Relaxed surfaces of Zr2BN (Cmcm)

Miller indices refer to the conventional cell with roughly a = 3.4 Å, b = 19.2 Å, c = 3.2 Å. A slab's termination, or an adsorbate's site, needn't be the most stable one. Unless it was free, the lattice is the bulk crystal's, which may come from another functional.

A (010) slab (2 B, 2 N and 4 Zr atoms), relaxed in RPBE with the first 4 atoms held:
8
Lattice="3.2226 0 0 0 3.3854 0 0 0 22.377" pbc="T T F"
N 2.417 0 6.199
Zr 0.806 1.693 6.386
Zr 2.417 0 8.481
N 0.806 1.693 8.572
Zr 0.806 1.693 10.823
B 2.417 0 11.823
B 0.806 0 12.652
Zr 2.417 1.693 13.582

A (010) slab (2 B, 2 N and 4 Zr atoms), relaxed in RPBE with the first 4 atoms held:
8
Lattice="3.2226 0 0 0 3.3854 0 0 0 22.377" pbc="T T F"
Zr 2.417 1.693 6.303
B 0.806 0 7.231
B 2.417 0 8.073
Zr 0.806 1.693 9.046
Zr 2.417 0 11.273
N 0.806 1.693 11.368
Zr 0.806 1.693 13.466
N 2.417 0 13.601

A (010) slab with H added as an adsorbate (8 B, 1 H, 8 N and 16 Zr atoms), relaxed in RPBE with the first 16 atoms held:
33
Lattice="0 6.7708 0 -6.4451 -3.3854 0 0 0 22.377" pbc="T T F"
N -4.028 0 6.199
N -0.806 0 6.199
N -4.028 3.385 6.199
N -0.806 3.385 6.199
Zr -5.639 -1.693 6.386
Zr -5.639 1.693 6.386
Zr -2.417 1.693 6.386
Zr -2.417 5.078 6.386
Zr -4.028 0 8.481
Zr -0.806 0 8.481
Zr -4.028 3.385 8.481
Zr -0.806 3.385 8.481
N -5.639 -1.693 8.572
N -5.639 1.693 8.572
N -2.417 1.693 8.572
N -2.417 5.078 8.572
Zr -5.639 -1.692 10.823
Zr -5.639 1.693 10.814
Zr -2.412 1.693 10.829
Zr -2.421 5.079 10.829
B -4.025 -0.005 11.826
B -0.808 0.006 11.826
B -4.025 3.391 11.826
B -0.808 3.38 11.826
B -5.639 0.017 12.625
B -5.639 3.37 12.626
B -2.417 0 12.668
B -2.417 3.386 12.668
Zr -4.1 -1.692 13.639
Zr -4.029 1.693 13.571
Zr -0.733 1.693 13.638
Zr -0.804 5.079 13.571
H -5.639 -1.692 15.084

A (010) slab with H added as an adsorbate (8 B, 1 H, 8 N and 16 Zr atoms), relaxed in RPBE with the first 16 atoms held:
33
Lattice="0 6.7708 0 -6.4451 -3.3854 0 0 0 22.377" pbc="T T F"
N -4.028 0 6.199
N -0.806 0 6.199
N -4.028 3.385 6.199
N -0.806 3.385 6.199
Zr -5.639 -1.693 6.386
Zr -5.639 1.693 6.386
Zr -2.417 1.693 6.386
Zr -2.417 5.078 6.386
Zr -4.028 0 8.481
Zr -0.806 0 8.481
Zr -4.028 3.385 8.481
Zr -0.806 3.385 8.481
N -5.639 -1.693 8.572
N -5.639 1.693 8.572
N -2.417 1.693 8.572
N -2.417 5.078 8.572
Zr -5.644 -1.693 10.822
Zr -5.639 1.693 10.817
Zr -2.418 1.693 10.817
Zr -2.412 5.078 10.822
B -4.028 0.001 11.823
B -0.806 0 11.832
B -4.028 3.384 11.823
B -0.806 3.385 11.832
B -5.639 0.003 12.656
B -2.418 0.003 12.656
B -5.639 3.382 12.656
B -2.418 3.382 12.656
Zr -4.028 -1.693 13.648
Zr -4.028 1.693 13.581
Zr -0.797 1.693 13.582
Zr -0.814 5.078 13.582
H -4.028 -1.693 15.633

A (111) slab (10 B, 10 N and 20 Zr atoms), relaxed in r2SCAN:
40
Lattice="4.6477 0 0 -1.2196 9.6253 0 0 0 25.2653" pbc="T T F"
B 4.199 0.283 7.622
Zr 1.858 1.063 7.57
N 1.948 3.256 7.866
Zr -0.379 3.296 8.061
N -0.362 5.536 8.084
Zr 1.941 5.402 8.288
Zr -0.476 7.798 8.381
B 1.874 8.794 8.51
B 0.762 9.458 9.78
Zr 4.324 0.759 9.953
N -0.316 2.99 10.236
Zr 2.009 3.02 10.219
Zr -0.312 5.222 10.443
N 2.017 5.237 10.482
Zr 2.007 7.512 10.685
B -0.326 8.431 10.823
B 3.216 9.145 12.111
Zr 2.112 0.464 12.245
N 2.119 2.693 12.515
Zr -0.207 2.77 12.516
Zr 2.118 4.896 12.749
N -0.207 4.974 12.75
Zr -0.2 7.203 13.02
B 2.124 8.147 13.154
B 1.018 8.86 14.442
Zr 4.552 0.154 14.58
N -0.105 2.429 14.783
Zr 2.224 2.445 14.822
Zr -0.097 4.646 15.047
N 2.227 4.676 15.029
Zr 2.235 6.907 15.312
B -0.071 7.834 15.486
B 3.466 8.498 16.755
Zr 1.167 9.494 16.885
Zr -0.03 2.265 16.977
N 2.273 2.13 17.181
Zr 2.291 4.37 17.204
N -0.037 4.411 17.4
B 2.36 7.383 17.644
Zr 0.053 6.604 17.696

A (010) slab (4 B, 4 N and 8 Zr atoms), relaxed in r2SCAN with the first 8 atoms held:
16
Lattice="3.2038 0 0 0 3.3669 0 0 0 31.8678" pbc="T T F"
N 2.403 0 12.521
Zr 0.801 1.683 12.599
Zr 2.403 0 14.735
N 0.801 1.683 14.813
Zr 0.801 1.683 17.055
B 2.403 0 18.017
B 0.801 0 18.871
Zr 2.403 1.683 19.834
Zr 0.801 0 7.525
B 2.403 1.683 8.453
B 0.801 1.683 9.272
Zr 2.403 0 10.274
Zr 0.801 0 22.006
N 2.403 1.683 22.139
Zr 2.403 1.683 24.209
N 0.801 0 24.321

A (130) slab (8 B, 8 N and 16 Zr atoms), relaxed in r2SCAN:
32
Lattice="3.2038 0 0 0 10.8077 0 0 0 26.4166" pbc="T T F"
Zr 2.403 9.858 7.802
Zr 0.801 1.855 7.947
B 2.403 3.651 8.45
B 0.801 4.234 8.473
N 2.403 8.044 8.783
N 0.801 10.669 9.056
Zr 2.403 5.971 9.356
Zr 0.801 8.689 10.152
Zr 2.403 0.593 10.528
Zr 0.801 3.489 10.805
B 0.801 6.003 11.364
B 2.403 5.196 11.744
N 2.403 9.479 11.652
N 0.801 1.499 11.929
Zr 2.403 7.513 12.68
Zr 0.801 10.354 13.042
Zr 2.403 2.232 13.374
Zr 0.801 5.074 13.736
N 2.403 0.28 14.488
B 0.801 7.391 14.673
N 0.801 3.108 14.765
B 2.403 6.584 15.053
Zr 2.403 9.098 15.612
Zr 0.801 1.186 15.889
Zr 2.403 3.898 16.264
Zr 0.801 6.616 17.061
N 2.403 1.918 17.361
N 0.801 4.543 17.634
B 2.403 8.353 17.944
B 0.801 8.936 17.966
Zr 2.403 10.732 18.469
Zr 0.801 2.729 18.614

A (131) slab (10 B, 10 N and 20 Zr atoms), relaxed in r2SCAN with the first 16 atoms held:
40
Lattice="4.6477 0 0 0.989 10.1696 0 0 0 25.6047" pbc="T T F"
N 2.118 0.83 10.778
Zr 4.441 0.903 10.805
Zr 2.118 2.91 11.536
N 4.441 2.983 11.562
B 3.222 7.194 11.861
Zr 0.898 8.098 12.191
Zr 4.441 5.09 12.33
B 2.118 5.994 12.66
N 4.557 0.035 12.959
Zr 2.233 0.109 12.985
Zr 4.557 2.115 13.717
N 2.233 2.189 13.743
B 1.013 6.399 14.042
Zr 3.337 7.303 14.372
Zr 2.233 4.296 14.511
B 4.557 5.2 14.84
B 2.954 9.05 7.69
Zr 5.271 9.775 7.795
Zr 4.152 6.943 7.929
B 1.868 7.758 8.315
N 4.369 1.653 8.562
Zr 2.038 1.63 8.748
N 2.048 3.729 9.369
Zr 4.361 3.654 9.42
B 5.412 8.062 9.682
Zr 2.023 5.89 9.988
Zr 3.107 8.919 10.062
B 4.323 6.791 10.428
N 3.304 9.474 15.112
Zr 0.986 9.459 15.154
Zr 2.322 1.396 15.98
N 4.642 1.437 15.991
B 3.452 5.62 16.234
Zr 1.15 6.486 16.56
Zr 4.7 3.583 16.705
B 2.365 4.34 16.877
Zr 3.37 8.669 17.133
N 1.034 8.583 17.353
Zr 4.678 0.403 17.929
N 2.34 0.397 18.025

A (241) slab (16 B, 16 N and 32 Zr atoms), relaxed in r2SCAN:
64
Lattice="7.2384 0 0 2.0531 10.0091 0 0 0 26.3059" pbc="T T F"
Zr 7.391 9.955 7.62
Zr 3.279 2.392 7.772
B 2.162 8.81 8.081
N 5.377 2.075 8.225
N 3.322 4.423 8.276
B 8.083 7.83 8.473
Zr 2.956 6.562 8.725
Zr 4.394 9.442 8.791
Zr 7.439 1.862 9.078
Zr 5.318 4.153 9.079
B 6.534 8.18 9.061
N 2.438 1.627 9.6
N 7.487 3.978 9.656
B 5.177 7.203 9.696
Zr 7.454 6.137 10.161
Zr 2.393 3.805 10.287
Zr 4.624 1.454 10.383
Zr 8.873 9.045 10.427
B 3.814 7.819 10.702
N 6.851 1.183 11.106
N 4.652 3.568 11.08
B 2.409 6.758 11.173
Zr 1.823 1.029 11.706
Zr 4.625 5.717 11.696
Zr 6.024 8.533 11.698
Zr 6.856 3.307 11.793
B 8.224 7.377 12.169
N 3.982 0.672 12.441
N 1.795 3.111 12.461
B 6.816 6.338 12.652
Zr 3.995 2.805 13.131
Zr 1.802 5.247 13.13
Zr 6.184 0.548 13.175
Zr 3.193 8.115 13.176
B 5.417 7.023 13.654
N 1.146 0.242 13.845
N 6.198 2.681 13.865
B 4.009 5.985 14.137
Zr 3.324 0.045 14.513
Zr 1.118 2.323 14.6
Zr 6.209 4.829 14.608
Zr 7.608 7.645 14.61
B 2.586 6.603 15.133
N 3.329 2.169 15.2
N 7.581 9.794 15.225
B 1.18 5.543 15.604
Zr 5.556 1.898 15.923
Zr 3.36 4.317 15.879
Zr 2.601 9.557 16.019
Zr 4.779 7.225 16.145
B 7.056 6.159 16.61
N 0.503 1.726 16.706
N 4.746 9.383 16.65
Zr 2.741 1.49 17.228
B 5.699 5.182 17.245
Zr 6.914 9.209 17.227
Zr 7.839 3.92 17.515
Zr 2.038 6.8 17.581
B 4.15 5.532 17.833
N 8.911 8.939 18.03
N 4.803 1.277 18.081
B 2.833 4.551 18.225
Zr 6.901 0.961 18.534
Zr 4.842 3.407 18.686

A (151) slab (12 B, 12 N and 24 Zr atoms), relaxed in r2SCAN:
48
Lattice="4.6477 0 0 -1.4501 11.1789 0 0 0 26.1088" pbc="T T F"
N 4.201 2.996 7.609
Zr 1.867 2.955 7.705
Zr -0.737 8.076 7.881
B 2.715 10.169 8.034
Zr 0.37 10.844 8.303
B 1.635 8.819 8.423
N 1.844 4.707 8.739
Zr -0.477 4.712 8.82
N 1.908 1.621 9.422
Zr 4.225 1.631 9.435
Zr 1.795 6.729 9.721
B 0.523 8.884 9.807
B -0.566 7.505 10.292
Zr 2.864 9.691 10.36
N -0.411 3.531 10.66
Zr 1.91 3.511 10.699
N 4.315 0.417 11.498
Zr 1.991 0.476 11.469
B 2.975 7.601 11.755
Zr -0.433 5.484 11.862
B 1.885 6.271 12.319
Zr 0.658 8.442 12.279
Zr 4.327 2.306 12.598
N 2.013 2.328 12.698
N 0.656 10.392 13.411
Zr 2.99 10.414 13.511
Zr 2.012 4.278 13.83
B 0.784 6.449 13.79
Zr 3.102 7.236 14.247
B -0.306 5.119 14.354
Zr 2.128 1.065 14.64
N 4.453 1.124 14.611
Zr 0.759 9.209 15.41
N 3.08 9.189 15.448
Zr -0.194 3.029 15.749
B 3.236 5.215 15.817
B 2.146 3.836 16.302
Zr 0.875 5.991 16.388
N 0.762 11.099 16.686
Zr 3.093 11.089 16.674
Zr 3.147 8.008 17.289
N 0.826 8.013 17.37
B 1.035 3.902 17.686
Zr 2.3 1.876 17.806
B -0.045 2.551 18.074
Zr 3.407 4.644 18.228
Zr 0.803 9.765 18.404
N 3.116 9.724 18.5

A (112) slab (16 B, 16 N and 32 Zr atoms), relaxed in r2SCAN:
64
Lattice="7.4572 0 0 -1.5202 9.5824 0 0 0 26.3296" pbc="T T F"
Zr -1.1 8.216 7.522
N 6.401 6.019 7.737
Zr 6.454 3.916 7.964
B 6.475 0.462 8.158
B 0.957 8.987 8.319
N 1.055 3.786 8.447
Zr 0.98 6.088 8.59
Zr 1.112 1.461 8.709
Zr 3.253 8.396 8.817
N 3.181 6.157 9.105
Zr 3.077 3.988 9.364
B 3.22 0.489 9.556
B 5.494 9.263 9.638
Zr 5.346 6.171 9.745
N 5.358 3.905 9.855
Zr 5.433 1.615 10.062
Zr 0.174 8.424 10.493
N 0.169 6.222 10.619
Zr 0.178 4.014 10.697
B 0.207 0.73 10.966
B 2.437 9.403 11.035
Zr 2.426 6.268 11.337
N 2.402 4.022 11.452
Zr 2.42 1.731 11.572
Zr 4.616 8.57 11.852
N 4.611 6.337 12.007
Zr 4.635 4.137 12.081
B 4.621 0.851 12.39
B 0.89 0.018 12.49
Zr -0.645 6.315 12.765
N -0.636 4.114 12.867
Zr 6.815 1.876 13.02
Zr 1.587 8.689 13.309
N 1.582 6.451 13.463
Zr 1.591 4.25 13.565
B 1.576 0.965 13.84
B 5.302 0.131 13.94
Zr 3.768 6.428 14.249
N 3.791 4.228 14.323
Zr 3.786 1.995 14.478
Zr 5.983 8.834 14.757
N 6 6.543 14.877
Zr 5.977 4.297 14.993
B 5.966 1.162 15.294
B 2.259 0.253 15.364
Zr 0.767 6.551 15.633
N 0.776 4.343 15.71
Zr 0.771 2.141 15.836
Zr 2.969 8.95 16.268
N 3.044 6.66 16.475
Zr 3.056 4.394 16.584
B 2.909 1.302 16.692
B 6.703 0.494 16.773
Zr 5.326 6.578 16.966
N 5.221 4.408 17.225
Zr 5.149 2.169 17.512
Zr -0.167 9.104 17.621
Zr -0.034 4.477 17.74
N -0.11 6.779 17.883
B -0.012 1.578 18.01
B 3.448 0.521 18.172
Zr 1.949 6.649 18.366
N 2.001 4.546 18.593
Zr 2.045 2.349 18.807

A (132) slab (16 B, 16 N and 32 Zr atoms), relaxed in r2SCAN:
64
Lattice="7.4572 0 0 2.8967 9.7983 0 0 0 26.0527" pbc="T T F"
Zr 6.913 7.047 7.68
Zr 9.11 9.548 7.702
B 4.806 1.544 8.139
N 6.955 4.999 8.073
N 9.015 7.315 8.145
B 0.771 0.796 8.356
Zr 6.808 2.777 8.437
Zr 3.064 0.118 8.902
Zr 8.972 5.218 8.865
Zr 3.647 7.453 9.007
B 1.541 1.994 9.407
N 3.71 5.288 9.382
N 5.925 7.646 9.507
B 5.35 1.064 9.681
Zr 3.793 3.073 9.78
Zr 5.884 5.447 10.037
Zr 8.152 7.817 10.313
Zr 7.516 0.379 10.575
B 5.998 2.343 10.796
N 8.18 5.62 10.844
B 2.288 1.494 10.972
N 2.94 7.985 11.051
Zr 8.201 3.402 11.303
Zr 2.967 5.821 11.554
Zr 5.183 8.078 11.657
Zr 4.458 0.74 11.928
B 2.959 2.679 12.198
N 5.153 5.943 12.223
B 6.685 1.84 12.418
N 7.36 8.345 12.418
Zr 5.155 3.755 12.711
Zr 7.369 6.185 12.904
Zr 9.58 8.419 13.149
Zr 1.439 1.05 13.341
B 7.367 2.965 13.635
N 2.132 6.258 13.635
N 4.338 8.661 13.829
B 3.636 2.126 13.855
Zr 2.137 4.065 14.125
Zr 4.308 6.526 14.396
Zr 6.525 8.783 14.498
Zr 5.851 1.403 14.75
N 6.551 6.618 15.002
B 4.307 3.311 15.08
N 8.769 8.983 15.208
B 8.054 2.462 15.256
Zr 6.536 4.426 15.478
Zr 8.797 6.787 15.739
Zr 3.608 9.156 16.016
Zr 2.802 1.732 16.273
B 1.245 3.741 16.372
N 3.566 6.958 16.546
B 5.054 2.811 16.645
N 5.782 9.315 16.671
Zr 5.845 7.15 17.045
Zr 3.531 4.687 17.151
Zr 7.977 9.385 17.188
Zr 7.244 2.028 17.615
B 5.824 4.009 17.697
B 1.788 3.261 17.913
N 7.934 7.289 17.908
N 9.994 9.605 17.98
Zr 7.839 5.055 18.351
Zr 2.579 7.556 18.372

A (153) slab (22 B, 22 N and 44 Zr atoms), relaxed in r2SCAN:
88
Lattice="10.2175 0 0 -2.6689 10.2552 0 0 0 26.3701" pbc="T T F"
Zr 1.534 3.877 7.686
Zr 8.7 5.218 7.917
B 7.39 3.297 8.086
N 3.467 4.442 8.173
N 0.651 5.716 8.441
Zr 2.109 0.671 8.596
Zr 5.64 4.863 8.595
Zr 9.28 2 8.711
B 7.14 6.77 8.776
B 7.927 0.102 9.066
N 4.024 1.174 9.188
Zr 2.681 6.195 9.219
N 1.266 2.524 9.392
Zr 6.191 1.661 9.458
Zr -0.085 7.548 9.553
B 7.648 3.753 9.701
Zr 7.139 9.057 9.651
B 5.766 7.027 9.869
Zr 3.356 3.094 10.016
N 1.977 8.17 10.029
N -0.902 9.621 10.317
Zr 0.442 4.456 10.444
Zr 4.088 8.81 10.5
B 8.225 0.623 10.653
B 6.246 3.867 10.832
Zr 7.723 5.9 10.897
Zr 1.191 10.106 10.966
N 2.509 5.066 11.067
Zr 1.007 1.344 11.371
N -0.392 6.447 11.456
B 6.047 7.676 11.543
Zr 4.635 5.626 11.596
B 6.806 0.703 11.817
Zr 8.241 2.736 11.848
N 3.068 1.858 12.009
Zr 1.666 7.025 12.057
N 0.143 3.273 12.394
Zr -1.141 8.474 12.359
Zr 5.148 2.425 12.591
B 6.554 4.459 12.561
B 4.72 7.818 12.8
Zr 6.129 9.826 12.799
Zr 2.208 3.832 12.978
N 0.931 8.967 13.009
N 0.695 0.121 13.361
Zr -0.582 5.256 13.392
B 7.123 1.27 13.57
Zr 3.046 9.516 13.571
B 5.289 4.628 13.809
Zr 6.696 6.662 13.78
Zr 2.767 0.613 14.011
N 1.483 5.815 13.977
Zr -0.04 2.063 14.313
N -1.442 7.229 14.361
Zr 3.603 6.351 14.522
B 5.037 8.384 14.553
B 5.796 1.412 14.827
Zr 7.208 3.461 14.775
N 2.018 2.641 14.914
Zr 0.618 7.744 15
N -0.883 4.022 15.303
Zr -2.233 9.237 15.404
Zr 4.121 3.188 15.473
B 5.598 5.221 15.538
B 3.619 8.465 15.717
Zr 7.755 0.278 15.87
Zr 1.184 4.632 15.926
N -0.141 9.722 16.053
N 9.867 0.918 16.342
Zr 8.487 5.993 16.354
B 6.077 2.061 16.501
Zr 4.704 0.03 16.719
B 4.195 5.335 16.669
Zr 1.711 1.54 16.817
Zr 5.652 7.426 16.912
N 0.36 6.563 16.978
Zr 9.162 2.893 17.152
N 7.82 7.914 17.182
B 3.916 8.986 17.304
B 4.704 2.318 17.595
Zr 2.564 7.088 17.659
Zr 6.203 4.225 17.775
Zr -0.483 8.417 17.774
N 0.975 3.372 17.929
N 8.376 4.646 18.197
B 4.454 5.791 18.284
Zr 3.144 3.869 18.453
Zr 0.092 5.211 18.684

A (0 18 1) slab (22 B, 22 N and 44 Zr atoms), relaxed in r2SCAN with the first 40 atoms held:
88
Lattice="3.3669 0 0 1.6835 30.3766 0 0 0 28.4181" pbc="T T F"
Zr 3.367 3.293 11.73
Zr 3.367 11.77 11.848
N 3.367 18.558 11.961
Zr 3.367 25.337 12.047
B 1.683 5.117 12.14
B 1.683 6.906 12.446
Zr 1.683 17.062 12.539
N 1.683 23.841 12.625
Zr 3.367 0.252 12.738
Zr 3.367 8.729 12.856
N 3.367 15.517 12.969
B 1.683 2.075 13.147
Zr 3.367 22.296 13.055
B 1.683 3.865 13.454
Zr 1.683 14.021 13.547
N 1.683 20.8 13.633
Zr 1.683 27.587 13.746
Zr 3.367 5.688 13.864
N 3.367 12.476 13.977
Zr 3.367 19.254 14.062
B 3.367 29.411 14.155
B 1.683 0.823 14.462
Zr 1.683 10.98 14.554
N 1.683 17.758 14.64
Zr 1.683 24.546 14.753
Zr 3.367 2.647 14.871
N 3.367 9.434 14.984
Zr 3.367 16.213 15.07
B 3.367 26.37 15.163
B 3.367 28.159 15.469
Zr 1.683 7.938 15.562
N 1.683 14.717 15.648
Zr 1.683 21.505 15.761
Zr 1.683 29.982 15.879
N 3.367 6.393 15.992
Zr 3.367 13.172 16.078
B 3.367 23.328 16.171
B 3.367 25.117 16.477
Zr 1.683 4.897 16.57
N 1.683 11.676 16.656
Zr 3.367 1.777 7.831
N 1.683 0.381 8.029
Zr 1.683 29.24 8.629
Zr 3.367 12.468 8.768
N 3.367 27.665 8.978
B 1.683 14.042 9.23
Zr 1.683 26.205 9.538
N 3.367 2.431 9.707
Zr 3.367 9.375 9.768
N 3.367 24.636 9.905
B 1.683 11.172 10.152
Zr 1.683 1.059 10.267
B 1.683 12.923 10.512
Zr 1.683 23.142 10.573
N 1.683 29.846 10.624
Zr 3.367 6.35 10.768
Zr 3.367 14.813 10.758
N 3.367 21.588 10.914
B 1.683 8.147 11.147
Zr 3.367 28.36 11.179
B 1.683 9.918 11.426
N 1.683 26.838 11.545
Zr 1.683 20.111 11.575
Zr 1.683 18.521 16.75
Zr 1.683 26.924 16.84
N 3.367 3.41 17.005
Zr 3.367 10.056 17.114
B 3.367 20.338 17.221
Zr 1.683 1.832 17.369
B 3.367 22.103 17.483
N 1.683 8.6 17.705
Zr 1.683 15.522 17.724
Zr 1.683 23.9 17.845
N 3.367 0.448 17.904
Zr 3.367 7.049 18.065
B 3.367 17.336 18.192
B 3.367 19.09 18.483
N 1.683 5.586 18.698
Zr 1.683 12.416 18.825
Zr 1.683 20.887 18.874
Zr 3.367 4.01 19.038
B 3.367 14.315 19.04
B 3.367 16.065 19.437
N 1.683 2.477 19.621
Zr 3.367 1.082 19.788
Zr 1.683 17.861 19.851
B 3.367 13.206 20.338
Zr 1.683 14.768 20.808

A (0 16 1) slab (20 B, 20 N and 40 Zr atoms), relaxed in r2SCAN with the first 34 atoms held:
80
Lattice="3.3669 0 0 1.6835 27.3539 0 0 0 27.9343" pbc="T T F"
Zr 3.367 3.939 11.676
N 1.683 24.505 11.813
B 1.683 5.776 12.018
Zr 1.683 17.728 11.977
B 1.683 7.575 12.258
Zr 3.367 22.977 12.299
N 3.367 16.2 12.463
Zr 3.367 9.412 12.6
Zr 3.367 0.937 12.795
N 1.683 21.503 12.932
B 1.683 2.774 13.137
Zr 1.683 14.726 13.096
B 1.683 4.573 13.377
Zr 3.367 19.975 13.418
N 3.367 13.198 13.582
Zr 3.367 6.41 13.719
Zr 1.683 25.288 13.914
N 1.683 18.501 14.051
Zr 1.683 11.724 14.215
B 3.367 27.126 14.256
B 1.683 1.571 14.496
Zr 3.367 16.973 14.537
N 3.367 10.196 14.701
Zr 3.367 3.408 14.839
Zr 1.683 22.286 15.033
N 1.683 15.499 15.17
Zr 1.683 8.722 15.334
B 3.367 24.124 15.375
B 3.367 25.923 15.615
Zr 3.367 13.971 15.657
N 3.367 7.193 15.82
Zr 3.367 0.406 15.958
Zr 1.683 19.284 16.152
N 1.683 12.497 16.289
Zr 3.367 2.282 7.835
N 1.683 0.893 8.085
Zr 3.367 12.966 8.411
Zr 1.683 26.756 8.745
B 1.683 14.551 8.818
N 3.367 25.202 9.162
Zr 3.367 9.92 9.488
N 3.367 3.01 9.685
B 1.683 11.73 9.828
Zr 1.683 23.772 9.799
B 1.683 13.487 10.154
N 3.367 22.208 10.195
Zr 1.683 1.662 10.296
Zr 3.367 15.387 10.3
Zr 3.367 6.948 10.599
N 3.367 0.087 10.716
B 1.683 8.748 10.914
Zr 1.683 20.734 10.903
B 1.683 10.513 11.12
N 3.367 19.205 11.314
Zr 3.367 25.977 11.329
Zr 3.367 12.342 11.526
Zr 1.683 5.719 16.307
B 3.367 21.146 16.521
B 3.367 22.932 16.728
Zr 3.367 10.889 16.805
N 3.367 4.255 16.916
Zr 1.683 24.742 17.033
Zr 1.683 16.361 17.224
Zr 1.683 2.68 17.336
N 1.683 9.451 17.446
B 3.367 18.188 17.639
Zr 3.367 7.905 17.844
B 3.367 19.954 17.847
N 3.367 1.33 17.944
Zr 1.683 21.765 18.158
Zr 1.683 13.302 18.431
N 1.683 6.472 18.474
B 3.367 15.203 18.584
Zr 3.367 4.927 18.893
B 3.367 16.963 18.923
Zr 1.683 18.776 19.269
N 1.683 3.438 19.552
Zr 3.367 2.05 19.797
B 3.367 14.138 19.918
Zr 1.683 15.717 20.335

A (171) slab (12 B, 12 N and 24 Zr atoms), relaxed in r2SCAN with the first 20 atoms held:
48
Lattice="4.6477 0 0 0.7584 12.5415 0 0 0 25.9257" pbc="T T F"
N 5.085 11.926 11.037
B 4.096 6.579 11.06
Zr 2.761 11.985 11.087
Zr 2.876 8.714 11.352
Zr 4.211 4.342 12.205
N 2.002 1.13 12.521
Zr 4.326 1.071 12.471
B 2.991 6.477 12.497
B 1.887 5.075 12.829
N 2.876 10.422 12.805
Zr 5.2 10.482 12.855
Zr 0.667 7.211 13.121
Zr 2.002 2.839 13.974
Zr 2.876 12.109 14.239
B 0.783 4.974 14.266
N 5.2 12.169 14.289
B 4.326 3.572 14.597
N 0.667 8.919 14.573
Zr 2.991 8.979 14.624
Zr 3.107 5.707 14.889
N 4.227 2.397 7.686
Zr 1.895 2.391 7.814
Zr 3.924 7.507 8.704
N 1.865 4.056 8.984
Zr 4.191 4.072 9.084
B 2.716 9.545 9.149
N 1.93 0.965 9.333
B 1.626 8.158 9.341
Zr 4.249 0.999 9.377
Zr 5.017 10.196 9.581
Zr 1.805 5.888 10.317
B 0.532 8.011 10.741
N 4.243 2.6 10.761
Zr 1.916 2.675 10.839
Zr 4.476 1.302 15.675
B 3.252 3.409 16.023
Zr 0.659 10.627 16.101
N 2.977 10.658 16.139
Zr 0.702 7.505 16.249
B 2.159 1.999 16.318
N 3.019 7.476 16.322
Zr 0.915 4.083 16.655
Zr 3.07 12.414 17.538
Zr 3.016 9.051 17.629
B 1.063 1.907 17.746
N 0.672 9.011 17.704
B 4.619 0.519 17.931
Zr 3.426 2.584 18.301

A (281) slab (18 B, 18 N and 36 Zr atoms), relaxed in r2SCAN:
72
Lattice="7.2384 0 0 0.487 11.262 0 0 0 26.8778" pbc="T T F"
Zr 5.454 10.68 7.781
Zr 4.451 7.581 8.194
N 7.432 10.371 8.3
Zr 7.376 4.198 8.545
B 6.543 6.438 8.482
B 5.247 5.326 8.56
N 4.827 1.155 8.796
Zr 2.255 9.923 8.873
B 3.723 5.554 9.317
Zr 1.589 6.774 9.364
N 4.547 9.474 9.354
Zr 6.908 0.893 9.558
Zr 4.597 3.189 9.632
B 2.342 4.495 9.694
N 1.845 0.442 10.04
Zr 6.703 9.068 10.071
Zr 3.992 0.1 10.608
N 1.651 8.67 10.624
B 0.961 4.764 10.765
Zr 6.003 5.963 10.764
B 6.799 3.549 10.866
Zr 1.813 2.436 11.04
Zr 3.854 8.354 11.262
N 6.719 10.964 11.275
Zr 3.198 5.157 11.889
N 6.038 7.854 11.935
Zr 1.651 10.534 11.89
B 5.372 3.878 11.964
B 3.974 2.748 12.173
Zr 6.206 1.614 12.468
Zr 1.017 7.514 12.526
N 3.854 10.183 12.525
N 3.204 7.063 13.092
Zr 6.058 9.728 13.082
Zr 0.354 4.341 13.167
B 2.56 3.159 13.326
B 1.165 2.011 13.552
Zr 3.371 0.829 13.711
Zr 5.392 6.704 13.796
N 1.008 9.37 13.786
Zr 4.756 3.557 14.409
N 0.358 6.25 14.353
Zr 3.194 8.918 14.352
B 6.989 2.422 14.705
B 5.591 1.292 14.913
N 5.412 8.578 14.943
Zr 0.526 0.013 14.988
Zr 2.56 5.899 14.987
N 4.731 5.469 15.603
Zr 0.357 8.079 15.616
Zr 1.912 2.734 15.838
B 4.164 1.622 16.012
B 2.764 0.406 16.113
Zr 5.447 10.47 16.114
Zr 6.97 5.071 16.27
N 2.56 7.762 16.254
N 1.879 4.728 16.838
Zr 4.747 7.365 16.807
B 1.382 0.676 17.184
Zr 6.366 1.982 17.246
Zr 4.055 4.277 17.32
N 6.903 6.958 17.524
Zr 2.623 9.659 17.514
B 0.489 10.878 17.561
Zr 1.957 6.509 18.005
N 6.136 4.015 18.082
Zr 3.587 0.972 18.333
B 6.203 11.106 18.317
B 4.907 9.994 18.395
N 4.018 6.062 18.578
Zr 6.998 8.851 18.684
Zr 5.996 5.753 19.097
